Relaxed structures: Fm-3m DyH2(111) on Fm-3m ZrO2(111)

1 cell of DyH2(111) on 1 of ZrO2(111), with [01-1] along [10-1]; the film is strained by −1.7% and −1.7% in the plane and +0.7% along its normal. The learned potential PET-MAD placed the film on the substrate, for up to three pairs of terminations. DFT then relaxed up to 6 Å on each side of the interface, with the rest of the substrate held and the rest of the film rigid, and the same atoms of each slab alone.

The interface (4 Dy, 8 H, 14 O and 7 Zr atoms), relaxed in r2SCAN+rVV10:
33
Lattice="3.5926 0 0 -1.7963 3.1113 0 0 0 44.8" pbc="T T F"
O 0.003 2.074 6.7
Zr 1.795 3.103 7.495
O 1.798 1.035 8.235
O 1.797 3.109 9.642
Zr 1.792 1.035 10.388
O 0.001 2.072 11.117
O 1.796 1.037 12.587
Zr 0 2.074 13.32
O 0 0 14.053
O 0 2.074 15.52
Zr 0 0 16.253
O 1.796 1.037 16.987
O 0 0 18.453
Zr 1.796 1.037 19.187
O 0 2.074 19.92
O 1.797 1.037 21.39
Zr 0 2.074 22.123
O 0 0 22.858
O 0 2.075 24.311
Zr 0.001 0 25.041
O 1.796 1.038 25.792
H 0 0 27.239
Dy 1.798 1.037 28.086
H 0.001 2.074 28.774
H 1.795 1.039 30.321
Dy -0.001 2.076 31.047
H -0.001 0.002 31.838
H -0.016 2.085 33.273
Dy 3.577 0.01 34.043
H 1.78 1.047 34.845
H 3.576 0.006 36.319
Dy 1.782 1.047 37.037
H -0.019 2.088 37.993

The slab of Fm-3m ZrO2(111) alone (14 O and 7 Zr atoms), relaxed in r2SCAN+rVV10:
21
Lattice="3.5926 0 0 -1.7963 3.1113 0 0 0 33.6" pbc="T T F"
O 0.003 2.074 7.247
Zr 1.795 3.103 8.042
O 1.798 1.035 8.781
O 1.797 3.109 10.189
Zr 1.792 1.035 10.935
O 0.001 2.072 11.664
O 1.796 1.037 13.134
Zr 0 2.074 13.867
O 0 0 14.6
O 0 2.074 16.067
Zr 0 0 16.8
O 1.796 1.037 17.534
O 0 0 19
Zr 1.796 1.037 19.734
O 0 2.074 20.467
O 1.796 1.038 21.943
Zr 0 2.075 22.676
O 0 0.001 23.417
O 0 2.076 24.825
Zr 3.591 0.001 25.56
O 1.797 1.039 26.347

The strained slab of Fm-3m DyH2(111) alone (4 Dy and 8 H atoms), relaxed in r2SCAN+rVV10:
12
Lattice="3.5926 0 0 -1.7963 3.1113 0 0 0 24" pbc="T T F"
H 0.013 0.001 6.628
Dy 1.811 1.037 7.599
H 0.014 2.075 8.252
H 1.811 1.038 9.742
Dy 0.016 2.075 10.511
H 0.017 0 11.295
H 0.01 2.08 12.736
Dy 0.011 0.005 13.506
H 1.806 1.043 14.308
H 0.01 0.001 15.782
Dy 1.809 1.042 16.5
H 0.007 2.083 17.456
